Relaxed structures: R-3m Ti5Al2C3(0001) on Fm-3m Cu(111)

9 cells of Ti5Al2C3(0001) on 13 of Cu(111), with [11-20] along [3-41]; the film is strained by −0.9% and −0.9% in the plane and +0.6% along its normal. The learned potential PET-MAD placed the film on the substrate, for up to three pairs of terminations. DFT then relaxed up to 6 Å on each side of the interface, with the rest of the substrate held and the rest of the film rigid, and the same atoms of each slab alone.

The interface (18 Al, 27 C, 78 Cu and 45 Ti atoms), relaxed in r2SCAN+rVV10:
168
Lattice="-2.5239 8.7432 0 -6.3098 -6.5574 0 0 0 40.32" pbc="T T F"
Cu -6.309 -3.648 6.998
Cu -3.785 -3.648 6.998
Cu -7.571 -1.462 6.998
Cu -5.047 -1.462 6.998
Cu -2.523 -1.462 6.998
Cu -6.309 0.724 6.998
Cu -3.785 0.724 6.998
Cu -1.261 0.724 6.998
Cu -7.571 2.909 6.998
Cu -5.047 2.909 6.998
Cu -2.523 2.909 6.998
Cu -3.785 5.095 6.998
Cu -2.523 7.281 6.998
Cu -6.31 -5.106 9.026
Cu -5.048 -2.92 9.026
Cu -6.31 -0.734 9.026
Cu -3.786 -0.734 9.026
Cu -1.262 -0.734 9.026
Cu -7.572 1.452 9.026
Cu -5.048 1.452 9.026
Cu -2.524 1.452 9.026
Cu -6.31 3.638 9.026
Cu -3.786 3.638 9.026
Cu -1.262 3.638 9.026
Cu -5.048 5.823 9.026
Cu -2.524 5.823 9.026
Cu -5.043 -4.369 11.059
Cu -6.305 -2.184 11.059
Cu -3.781 -2.184 11.059
Cu -7.567 0.002 11.059
Cu -5.043 0.002 11.059
Cu -2.519 0.002 11.059
Cu -8.829 2.188 11.059
Cu -6.305 2.188 11.059
Cu -3.781 2.188 11.059
Cu -1.257 2.188 11.059
Cu -5.043 4.374 11.059
Cu -2.519 4.374 11.059
Cu -3.781 6.559 11.059
Cu -6.302 -3.637 13.1
Cu -3.796 -3.636 13.107
Cu -2.521 -1.452 13.122
Cu -7.563 -1.438 13.087
Cu -5.041 -1.443 13.126
Cu -6.303 0.743 13.11
Cu -3.777 0.73 13.12
Cu -1.249 0.725 13.104
Cu -7.573 2.922 13.102
Cu -5.057 2.913 13.093
Cu -2.517 2.913 13.084
Cu -3.793 5.107 13.085
Cu -2.519 7.301 13.095
Cu -2.464 1.447 15.13
Cu -6.329 3.645 15.143
Cu -3.788 3.628 15.073
Cu -1.247 3.681 15.088
Cu -5.093 5.811 15.141
Cu -2.542 5.864 15.087
Cu -6.292 -5.087 15.152
Cu -5.078 -2.881 15.178
Cu -6.31 -0.656 15.157
Cu -3.772 -0.719 15.197
Cu -1.248 -0.738 15.173
Cu -7.569 1.492 15.157
Cu -5.019 1.479 15.167
Cu -2.569 4.405 17.039
Cu -4.993 -4.356 17.249
Cu -6.405 -1.973 17.218
Cu -7.769 0.086 17.204
Cu -6.295 2.122 17.246
Cu -3.579 2.162 17.17
Cu -1.118 2.352 17.177
Cu -5.028 4.184 17.167
Cu -3.941 6.439 17.203
Cu -6.322 -6.481 17.257
Cu -3.87 -2.208 17.29
Cu -2.437 -0.017 17.275
Cu -4.999 0.071 17.283
Ti -5.756 -2.923 19.476
Ti -3.675 -0.734 19.484
Ti -6.595 -0.011 19.48
Ti -1.584 1.426 19.485
Ti -4.536 2.169 19.478
Ti -7.46 2.909 19.489
Ti -2.398 4.366 19.48
Ti -5.363 5.126 19.476
Ti -3.252 7.297 19.484
C -1.147 3.144 20.546
C -4.095 3.881 20.538
C -1.987 6.065 20.548
C -4.511 -4.137 20.562
C -2.407 -1.944 20.568
C -5.353 -1.226 20.57
C -0.309 0.238 20.567
C -3.26 0.966 20.566
C -6.201 1.69 20.565
Ti -6.198 -4.622 21.86
Ti -4.092 -2.435 21.862
Ti -7.036 -1.71 21.856
Ti -1.992 -0.253 21.866
Ti -4.934 0.477 21.863
Ti -7.878 1.205 21.861
Ti -2.835 2.664 21.854
Ti -5.775 3.395 21.858
Ti -3.671 5.577 21.855
C -5.775 -2.922 23.15
C -6.617 -0.008 23.15
C -1.569 1.451 23.149
C -4.514 2.18 23.148
C -7.457 2.908 23.149
C -2.41 4.364 23.146
C -5.353 5.094 23.148
C -3.25 7.279 23.15
C -3.672 -0.735 23.152
Ti -4.513 -4.137 24.234
Ti -2.41 -1.951 24.234
Ti -5.354 -1.222 24.234
Ti -0.307 0.235 24.234
Ti -3.251 0.963 24.234
Ti -6.196 1.692 24.234
Ti -1.148 3.149 24.234
Ti -4.093 3.878 24.234
Ti -1.989 6.064 24.234
Al -6.195 -4.622 26.525
Al -4.092 -2.436 26.525
Al -7.037 -1.707 26.525
Al -1.989 -0.25 26.525
Al -4.933 0.478 26.525
Al -7.878 1.207 26.525
Al -2.83 2.664 26.525
Al -5.775 3.393 26.525
Al -3.671 5.579 26.525
Ti -4.511 -4.136 28.78
Ti -2.408 -1.95 28.78
Ti -5.353 -1.221 28.78
Ti -0.305 0.236 28.78
Ti -3.249 0.965 28.78
Ti -6.194 1.693 28.78
Ti -1.146 3.15 28.78
Ti -4.09 3.879 28.78
Ti -1.987 6.065 28.78
C -5.772 -2.921 29.93
C -3.669 -0.736 29.93
C -6.613 -0.007 29.93
C -1.565 1.45 29.93
C -4.51 2.179 29.93
C -7.455 2.907 29.93
C -2.407 4.365 29.93
C -5.351 5.093 29.93
C -3.248 7.279 29.93
Ti -6.192 -4.621 31.098
Ti -4.089 -2.435 31.098
Ti -7.034 -1.707 31.098
Ti -1.986 -0.25 31.098
Ti -4.93 0.479 31.098
Ti -7.875 1.208 31.098
Ti -2.827 2.665 31.098
Ti -5.772 3.393 31.098
Ti -3.668 5.579 31.098
Al -4.505 -4.134 33.338
Al -2.402 -1.949 33.338
Al -5.346 -1.22 33.338
Al -0.299 0.237 33.338
Al -3.243 0.966 33.338
Al -6.188 1.694 33.338
Al -1.14 3.152 33.338
Al -4.085 3.88 33.338
Al -1.981 6.066 33.338

The strained slab of R-3m Ti5Al2C3(0001) alone (18 Al, 27 C and 45 Ti atoms), relaxed in r2SCAN+rVV10:
90
Lattice="-2.5239 8.7432 0 -6.3098 -6.5574 0 0 0 26.88" pbc="T T F"
Ti -5.773 -2.921 6.532
Ti -3.67 -0.736 6.532
Ti -6.615 -0.007 6.532
Ti -1.567 1.45 6.532
Ti -4.511 2.179 6.532
Ti -7.456 2.907 6.532
Ti -2.408 4.365 6.532
Ti -5.353 5.093 6.532
Ti -3.249 7.279 6.532
C -4.512 -4.139 7.574
C -2.409 -1.953 7.574
C -5.354 -1.225 7.574
C -0.305 0.233 7.574
C -3.25 0.961 7.574
C -6.195 1.69 7.574
C -1.147 3.147 7.574
C -4.091 3.876 7.574
C -1.988 6.061 7.574
Ti -6.195 -4.625 8.901
Ti -4.091 -2.439 8.901
Ti -7.036 -1.71 8.901
Ti -1.988 -0.253 8.901
Ti -4.933 0.476 8.901
Ti -7.877 1.204 8.901
Ti -2.83 2.661 8.901
Ti -5.774 3.39 8.901
Ti -3.671 5.576 8.901
C -5.774 -2.923 10.187
C -3.67 -0.737 10.187
C -6.615 -0.009 10.187
C -1.567 1.449 10.187
C -4.512 2.177 10.187
C -7.456 2.906 10.187
C -2.408 4.363 10.187
C -5.353 5.092 10.187
C -3.25 7.277 10.187
Ti -4.512 -4.138 11.271
Ti -2.409 -1.953 11.271
Ti -5.353 -1.224 11.271
Ti -0.305 0.233 11.271
Ti -3.25 0.962 11.271
Ti -6.195 1.69 11.271
Ti -1.147 3.148 11.271
Ti -4.091 3.876 11.271
Ti -1.988 6.062 11.271
Al -6.194 -4.623 13.562
Al -4.091 -2.438 13.562
Al -7.035 -1.709 13.562
Al -1.988 -0.252 13.562
Al -4.932 0.477 13.562
Al -7.877 1.205 13.562
Al -2.829 2.662 13.562
Al -5.773 3.391 13.562
Al -3.67 5.577 13.562
Ti -4.51 -4.137 15.817
Ti -2.407 -1.952 15.817
Ti -5.351 -1.223 15.817
Ti -0.303 0.234 15.817
Ti -3.248 0.963 15.817
Ti -6.193 1.691 15.817
Ti -1.145 3.149 15.817
Ti -4.089 3.877 15.817
Ti -1.986 6.063 15.817
C -5.771 -2.923 16.967
C -3.668 -0.737 16.967
C -6.612 -0.009 16.967
C -1.564 1.448 16.967
C -4.509 2.177 16.967
C -7.453 2.906 16.967
C -2.406 4.363 16.967
C -5.35 5.091 16.967
C -3.247 7.277 16.967
Ti -6.191 -4.623 18.135
Ti -4.088 -2.437 18.135
Ti -7.032 -1.708 18.135
Ti -1.984 -0.251 18.135
Ti -4.929 0.477 18.135
Ti -7.874 1.206 18.135
Ti -2.826 2.663 18.135
Ti -5.77 3.392 18.135
Ti -3.667 5.577 18.135
Al -4.504 -4.136 20.375
Al -2.401 -1.95 20.375
Al -5.345 -1.222 20.375
Al -0.298 0.236 20.375
Al -3.242 0.964 20.375
Al -6.187 1.693 20.375
Al -1.139 3.15 20.375
Al -4.083 3.879 20.375
Al -1.98 6.064 20.375

The interface (18 Al, 27 C, 78 Cu and 45 Ti atoms), relaxed in r2SCAN+rVV10:
168
Lattice="-2.5239 8.7432 0 -6.3098 -6.5574 0 0 0 40.32" pbc="T T F"
Cu -6.309 -3.648 7.069
Cu -3.785 -3.648 7.069
Cu -7.571 -1.462 7.069
Cu -5.047 -1.462 7.069
Cu -2.523 -1.462 7.069
Cu -6.309 0.724 7.069
Cu -3.785 0.724 7.069
Cu -1.261 0.724 7.069
Cu -7.571 2.909 7.069
Cu -5.047 2.909 7.069
Cu -2.523 2.909 7.069
Cu -3.785 5.095 7.069
Cu -2.523 7.281 7.069
Cu -6.31 -5.106 9.096
Cu -5.048 -2.92 9.096
Cu -6.31 -0.734 9.096
Cu -3.786 -0.734 9.096
Cu -1.262 -0.734 9.096
Cu -7.572 1.452 9.096
Cu -5.048 1.452 9.096
Cu -2.524 1.452 9.096
Cu -6.31 3.638 9.096
Cu -3.786 3.638 9.096
Cu -1.262 3.638 9.096
Cu -5.048 5.823 9.096
Cu -2.524 5.823 9.096
Cu -5.043 -4.369 11.129
Cu -6.305 -2.184 11.129
Cu -3.781 -2.184 11.129
Cu -7.567 0.002 11.129
Cu -5.043 0.002 11.129
Cu -2.519 0.002 11.129
Cu -8.829 2.188 11.129
Cu -6.305 2.188 11.129
Cu -3.781 2.188 11.129
Cu -1.257 2.188 11.129
Cu -5.043 4.374 11.129
Cu -2.519 4.374 11.129
Cu -3.781 6.559 11.129
Cu -1.264 0.742 13.141
Cu -6.307 -3.608 13.157
Cu -3.782 -3.621 13.2
Cu -7.568 -1.441 13.185
Cu -5.056 -1.439 13.185
Cu -2.529 -1.448 13.175
Cu -6.31 0.729 13.181
Cu -3.806 0.734 13.165
Cu -7.567 2.928 13.168
Cu -5.06 2.924 13.204
Cu -2.533 2.93 13.177
Cu -3.783 5.105 13.204
Cu -2.514 7.284 13.163
Cu -6.329 -5.033 15.135
Cu -5.077 -2.851 15.245
Cu -3.802 -0.723 15.227
Cu -1.228 -0.713 15.156
Cu -2.558 1.438 15.155
Cu -7.548 1.493 15.199
Cu -1.293 3.684 15.209
Cu -6.32 -0.701 15.291
Cu -5.074 1.456 15.254
Cu -3.816 3.638 15.267
Cu -6.338 3.705 15.261
Cu -5.028 5.863 15.266
Cu -2.499 5.85 15.254
Cu -6.266 -6.418 17.133
Cu -1.374 2.176 17.139
Cu -2.441 -0.078 17.185
Cu -5.179 -4.265 17.279
Cu -3.781 -2.21 17.325
Cu -3.784 2.089 17.295
Cu -6.277 2.302 17.319
Cu -2.609 4.372 17.32
Cu -3.679 6.625 17.298
Cu -6.463 -2.15 17.391
Cu -4.996 -0.056 17.41
Cu -7.529 0.161 17.39
Cu -5.065 4.419 17.375
Al -6.969 -3.955 19.368
Al -5.092 -1.785 19.423
Al -3.209 0.47 19.381
Al -6.04 1 19.426
Al -3.812 3.335 19.395
Al -6.691 3.858 19.391
Al -1.706 5.372 19.417
Al -4.821 6.12 19.393
Al -2.685 8.087 19.365
Ti -5.957 -5.29 21.643
Ti -2.592 2.024 21.648
Ti -3.874 -3.098 21.666
Ti -6.803 -2.354 21.674
Ti -1.778 -0.904 21.651
Ti -4.712 -0.172 21.678
Ti -7.649 0.548 21.673
Ti -5.53 2.732 21.663
Ti -3.445 4.937 21.665
C -5.549 -3.587 22.749
C -1.338 0.795 22.731
C -7.224 2.251 22.748
C -3.447 -1.395 22.753
C -6.388 -0.661 22.767
C -4.273 1.526 22.753
C -2.181 3.714 22.75
C -5.125 4.437 22.753
C -3.029 6.631 22.752
Ti -5.125 -1.877 24.047
Ti -3.019 0.313 24.04
Ti -5.964 1.042 24.047
Ti -0.918 2.494 24.038
Ti -3.86 3.227 24.041
Ti -6.807 3.951 24.04
Ti -1.761 5.412 24.046
Ti -4.707 6.141 24.041
Ti -2.603 8.327 24.038
C -5.965 -5.273 25.335
C -3.862 -3.087 25.335
C -6.807 -2.358 25.335
C -1.759 -0.901 25.335
C -4.704 -0.173 25.335
C -7.648 0.556 25.335
C -2.6 2.013 25.335
C -5.545 2.742 25.335
C -3.442 4.928 25.335
Ti -5.545 -3.573 26.426
Ti -3.442 -1.387 26.426
Ti -6.386 -0.659 26.426
Ti -1.339 0.798 26.426
Ti -4.283 1.527 26.426
Ti -7.228 2.256 26.426
Ti -2.18 3.713 26.426
Ti -5.125 4.441 26.426
Ti -3.021 6.627 26.426
Al -5.124 -1.873 28.717
Al -3.021 0.313 28.717
Al -5.965 1.042 28.717
Al -0.917 2.499 28.717
Al -3.862 3.228 28.717
Al -6.807 3.956 28.717
Al -1.759 5.413 28.717
Al -4.703 6.142 28.717
Al -2.6 8.328 28.717
Ti -5.544 -3.573 30.981
Ti -3.441 -1.388 30.981
Ti -6.386 -0.659 30.981
Ti -1.338 0.798 30.981
Ti -4.282 1.527 30.981
Ti -7.227 2.255 30.981
Ti -2.179 3.712 30.981
Ti -5.124 4.441 30.981
Ti -3.021 6.627 30.981
C -5.965 -5.274 32.132
C -3.862 -3.088 32.132
C -6.807 -2.36 32.132
C -1.759 -0.903 32.132
C -4.704 -0.174 32.132
C -7.648 0.555 32.132
C -2.6 2.012 32.132
C -5.545 2.74 32.132
C -3.442 4.926 32.132
Ti -5.125 -1.875 33.295
Ti -3.021 0.311 33.295
Ti -5.966 1.039 33.295
Ti -0.918 2.497 33.295
Ti -3.863 3.225 33.295
Ti -6.807 3.954 33.295
Ti -1.759 5.411 33.295
Ti -4.704 6.139 33.295
Ti -2.601 8.325 33.295

The strained slab of R-3m Ti5Al2C3(0001) alone (18 Al, 27 C and 45 Ti atoms), relaxed in r2SCAN+rVV10:
90
Lattice="-2.5239 8.7432 0 -6.3098 -6.5574 0 0 0 28" pbc="T T F"
Al -5.125 -1.875 7.055
Al -3.022 0.311 7.054
Al -5.966 1.04 7.053
Al -0.919 2.498 7.055
Al -3.863 3.226 7.054
Al -6.808 3.955 7.054
Al -1.76 5.412 7.054
Al -4.704 6.14 7.053
Al -2.6 8.327 7.053
Ti -5.969 -5.275 9.302
Ti -3.867 -3.089 9.302
Ti -6.811 -2.36 9.302
Ti -1.763 -0.903 9.301
Ti -4.708 -0.175 9.302
Ti -7.653 0.554 9.302
Ti -2.604 2.011 9.302
Ti -5.549 2.74 9.302
Ti -3.446 4.925 9.302
C -5.549 -3.576 10.403
C -3.446 -1.389 10.402
C -6.39 -0.661 10.403
C -1.342 0.796 10.403
C -4.287 1.524 10.403
C -7.232 2.253 10.402
C -2.184 3.71 10.403
C -5.129 4.439 10.403
C -3.025 6.625 10.403
Ti -5.129 -1.874 11.689
Ti -3.026 0.311 11.688
Ti -5.97 1.04 11.688
Ti -0.923 2.496 11.688
Ti -3.867 3.225 11.689
Ti -6.811 3.954 11.689
Ti -1.764 5.411 11.689
Ti -4.709 6.141 11.689
Ti -2.606 8.326 11.688
C -5.971 -5.275 12.987
C -3.868 -3.09 12.987
C -6.813 -2.361 12.987
C -1.765 -0.904 12.987
C -4.709 -0.175 12.987
C -7.654 0.553 12.987
C -2.606 2.011 12.987
C -5.551 2.739 12.987
C -3.447 4.925 12.987
Ti -5.551 -3.576 14.077
Ti -3.448 -1.39 14.077
Ti -6.392 -0.661 14.077
Ti -1.344 0.796 14.077
Ti -4.289 1.524 14.077
Ti -7.234 2.253 14.077
Ti -2.186 3.71 14.077
Ti -5.13 4.439 14.077
Ti -3.027 6.625 14.077
Al -5.13 -1.875 16.368
Al -3.026 0.311 16.368
Al -5.971 1.039 16.368
Al -0.923 2.497 16.368
Al -3.868 3.225 16.368
Al -6.812 3.954 16.368
Al -1.764 5.411 16.368
Al -4.709 6.14 16.368
Al -2.606 8.325 16.368
Ti -5.55 -3.576 18.633
Ti -3.447 -1.39 18.633
Ti -6.391 -0.662 18.633
Ti -1.344 0.796 18.633
Ti -4.288 1.524 18.633
Ti -7.233 2.253 18.633
Ti -2.185 3.71 18.633
Ti -5.13 4.439 18.633
Ti -3.026 6.624 18.633
C -5.971 -5.277 19.783
C -3.868 -3.091 19.783
C -6.813 -2.362 19.783
C -1.765 -0.905 19.783
C -4.709 -0.177 19.783
C -7.654 0.552 19.783
C -2.606 2.009 19.783
C -5.551 2.738 19.783
C -3.447 4.924 19.783
Ti -5.13 -1.878 20.947
Ti -3.027 0.308 20.947
Ti -5.972 1.037 20.947
Ti -0.924 2.494 20.947
Ti -3.869 3.223 20.947
Ti -6.813 3.951 20.947
Ti -1.765 5.408 20.947
Ti -4.71 6.137 20.947
Ti -2.607 8.323 20.947

The interface (18 Al, 27 C, 78 Cu and 45 Ti atoms), relaxed in r2SCAN+rVV10:
168
Lattice="-2.5239 8.7432 0 -6.3098 -6.5574 0 0 0 40.32" pbc="T T F"
Cu -6.309 -3.648 7.084
Cu -3.785 -3.648 7.084
Cu -7.571 -1.462 7.084
Cu -5.047 -1.462 7.084
Cu -2.523 -1.462 7.084
Cu -6.309 0.724 7.084
Cu -3.785 0.724 7.084
Cu -1.261 0.724 7.084
Cu -7.571 2.909 7.084
Cu -5.047 2.909 7.084
Cu -2.523 2.909 7.084
Cu -3.785 5.095 7.084
Cu -2.523 7.281 7.084
Cu -6.31 -5.106 9.111
Cu -5.048 -2.92 9.111
Cu -6.31 -0.734 9.111
Cu -3.786 -0.734 9.111
Cu -1.262 -0.734 9.111
Cu -7.572 1.452 9.111
Cu -5.048 1.452 9.111
Cu -2.524 1.452 9.111
Cu -6.31 3.638 9.111
Cu -3.786 3.638 9.111
Cu -1.262 3.638 9.111
Cu -5.048 5.823 9.111
Cu -2.524 5.823 9.111
Cu -5.043 -4.369 11.144
Cu -6.305 -2.184 11.144
Cu -3.781 -2.184 11.144
Cu -7.567 0.002 11.144
Cu -5.043 0.002 11.144
Cu -2.519 0.002 11.144
Cu -8.829 2.188 11.144
Cu -6.305 2.188 11.144
Cu -3.781 2.188 11.144
Cu -1.257 2.188 11.144
Cu -5.043 4.374 11.144
Cu -2.519 4.374 11.144
Cu -3.781 6.559 11.144
Cu -6.302 -3.622 13.181
Cu -3.788 -3.64 13.208
Cu -7.568 -1.459 13.179
Cu -2.53 -1.455 13.175
Cu -5.061 -1.449 13.179
Cu -6.31 0.737 13.212
Cu -3.798 0.747 13.197
Cu -1.257 0.752 13.173
Cu -7.56 2.928 13.203
Cu -5.05 2.919 13.24
Cu -2.526 2.927 13.202
Cu -3.788 5.089 13.198
Cu -2.513 7.286 13.175
Cu -6.313 -5.029 15.21
Cu -3.826 -0.736 15.191
Cu -1.255 -0.705 15.15
Cu -7.583 1.507 15.247
Cu -2.555 1.463 15.219
Cu -1.258 3.653 15.243
Cu -5.016 5.831 15.229
Cu -2.494 5.824 15.197
Cu -5.046 -2.877 15.252
Cu -6.336 -0.723 15.251
Cu -5.09 1.461 15.321
Cu -3.775 3.628 15.314
Cu -6.3 3.687 15.321
Cu -2.561 -0.088 17.144
Cu -0.093 0.134 17.206
Cu -3.668 6.626 17.179
Cu -5.086 -4.292 17.346
Cu -3.669 -2.242 17.287
Cu -5.064 -0.095 17.335
Cu -7.557 0.129 17.31
Cu -1.398 2.178 17.292
Cu -2.464 4.426 17.332
Cu -6.319 -2.188 17.378
Cu -3.852 2.067 17.418
Cu -6.388 2.287 17.436
Cu -4.926 4.388 17.426
Al -6.587 -3.933 19.407
Al -4.712 -1.69 19.406
Al -7.597 -1.137 19.412
Al -2.435 0.681 19.384
Al -5.37 1.196 19.439
Al -8.21 1.71 19.399
Al -3.394 3.408 19.434
Al -6.315 3.981 19.444
Al -4.439 6.158 19.391
Ti -2.934 -1.265 21.645
Ti -5.014 -3.459 21.668
Ti -5.883 -0.543 21.664
Ti -0.801 0.904 21.65
Ti -3.767 1.643 21.676
Ti -6.7 2.359 21.681
Ti -1.658 3.806 21.666
Ti -4.611 4.541 21.68
Ti -2.511 6.718 21.651
C -5.442 -5.162 22.82
C -3.341 -2.969 22.819
C -6.287 -2.249 22.821
C -1.241 -0.793 22.795
C -4.189 -0.061 22.816
C -7.139 0.661 22.822
C -2.074 2.115 22.819
C -5.025 2.85 22.84
C -2.922 5.03 22.82
Ti -6.705 -3.952 23.967
Ti -4.604 -1.76 23.965
Ti -7.553 -1.038 23.967
Ti -2.498 0.418 23.96
Ti -5.45 1.147 23.974
Ti -8.396 1.878 23.963
Ti -3.339 3.334 23.974
Ti -6.288 4.069 23.975
Ti -4.183 6.256 23.962
Al -5.025 -3.46 26.244
Al -2.922 -1.274 26.244
Al -5.867 -0.545 26.244
Al -0.819 0.912 26.244
Al -3.763 1.641 26.244
Al -6.708 2.369 26.244
Al -1.66 3.826 26.244
Al -4.605 4.555 26.244
Al -2.501 6.741 26.244
Ti -6.707 -3.945 28.535
Ti -4.604 -1.759 28.535
Ti -7.549 -1.031 28.535
Ti -2.501 0.426 28.535
Ti -5.446 1.155 28.535
Ti -8.39 1.884 28.535
Ti -3.342 3.341 28.535
Ti -6.287 4.069 28.535
Ti -4.184 6.255 28.535
C -5.445 -5.159 29.621
C -3.342 -2.974 29.621
C -6.286 -2.245 29.621
C -1.238 -0.788 29.621
C -4.183 -0.059 29.621
C -7.128 0.669 29.621
C -2.08 2.127 29.621
C -5.024 2.855 29.621
C -2.921 5.041 29.621
Ti -5.027 -3.458 30.909
Ti -2.924 -1.272 30.909
Ti -5.868 -0.543 30.909
Ti -0.82 0.914 30.909
Ti -3.765 1.642 30.909
Ti -6.709 2.371 30.909
Ti -1.661 3.828 30.909
Ti -4.606 4.557 30.909
Ti -2.503 6.743 30.909
C -6.708 -3.946 32.228
C -4.605 -1.761 32.228
C -7.549 -1.032 32.228
C -2.501 0.425 32.228
C -5.446 1.154 32.228
C -8.39 1.882 32.228
C -3.343 3.34 32.228
C -6.287 4.068 32.228
C -4.184 6.254 32.228
Ti -5.447 -5.159 33.298
Ti -3.344 -2.974 33.298
Ti -6.288 -2.245 33.298
Ti -1.24 -0.788 33.298
Ti -4.185 -0.059 33.298
Ti -7.129 0.669 33.298
Ti -2.082 2.127 33.298
Ti -5.026 2.855 33.298
Ti -2.923 5.041 33.298

The strained slab of R-3m Ti5Al2C3(0001) alone (18 Al, 27 C and 45 Ti atoms), relaxed in r2SCAN+rVV10:
90
Lattice="-2.5239 8.7432 0 -6.3098 -6.5574 0 0 0 26.88" pbc="T T F"
Al -6.708 -3.975 6.507
Al -4.605 -1.789 6.507
Al -7.55 -1.06 6.507
Al -2.502 0.397 6.507
Al -5.446 1.125 6.507
Al -8.391 1.854 6.507
Al -3.343 3.311 6.507
Al -6.288 4.039 6.507
Al -4.184 6.226 6.507
Ti -5.026 -3.483 8.735
Ti -2.922 -1.298 8.735
Ti -5.867 -0.569 8.735
Ti -0.819 0.888 8.735
Ti -3.764 1.617 8.735
Ti -6.708 2.345 8.735
Ti -1.66 3.802 8.735
Ti -4.605 4.531 8.735
Ti -2.502 6.717 8.735
C -5.446 -5.183 9.9
C -3.343 -2.997 9.9
C -6.287 -2.269 9.9
C -1.24 -0.812 9.9
C -4.184 -0.083 9.9
C -7.129 0.646 9.9
C -2.081 2.103 9.9
C -5.026 2.831 9.9
C -2.922 5.017 9.9
Ti -6.708 -3.97 11.042
Ti -4.605 -1.784 11.042
Ti -7.55 -1.056 11.042
Ti -2.502 0.402 11.042
Ti -5.447 1.13 11.042
Ti -8.391 1.859 11.042
Ti -3.343 3.316 11.042
Ti -6.288 4.045 11.042
Ti -4.185 6.23 11.042
Al -5.027 -3.48 13.319
Al -2.924 -1.294 13.319
Al -5.869 -0.565 13.319
Al -0.821 0.892 13.319
Al -3.765 1.621 13.319
Al -6.71 2.349 13.319
Al -1.662 3.806 13.319
Al -4.607 4.535 13.319
Al -2.503 6.721 13.319
Ti -6.71 -3.965 15.611
Ti -4.606 -1.779 15.611
Ti -7.551 -1.051 15.611
Ti -2.503 0.407 15.611
Ti -5.448 1.135 15.611
Ti -8.392 1.864 15.611
Ti -3.345 3.321 15.611
Ti -6.289 4.05 15.611
Ti -4.186 6.235 15.611
C -5.447 -5.179 16.696
C -3.344 -2.994 16.696
C -6.289 -2.265 16.696
C -1.241 -0.808 16.696
C -4.185 -0.079 16.696
C -7.13 0.649 16.696
C -2.082 2.107 16.696
C -5.027 2.835 16.696
C -2.923 5.021 16.696
Ti -5.029 -3.478 17.984
Ti -2.926 -1.292 17.984
Ti -5.87 -0.563 17.984
Ti -0.822 0.894 17.984
Ti -3.767 1.622 17.984
Ti -6.712 2.351 17.984
Ti -1.664 3.808 17.984
Ti -4.608 4.537 17.984
Ti -2.505 6.723 17.984
C -6.71 -3.966 19.304
C -4.607 -1.78 19.304
C -7.551 -1.052 19.304
C -2.503 0.405 19.304
C -5.448 1.134 19.304
C -8.393 1.863 19.304
C -3.345 3.32 19.304
C -6.289 4.048 19.304
C -4.186 6.234 19.304
Ti -5.449 -5.179 20.373
Ti -3.346 -2.993 20.373
Ti -6.29 -2.265 20.373
Ti -1.242 -0.808 20.373
Ti -4.187 -0.079 20.373
Ti -7.132 0.65 20.373
Ti -2.084 2.107 20.373
Ti -5.028 2.835 20.373
Ti -2.925 5.021 20.373
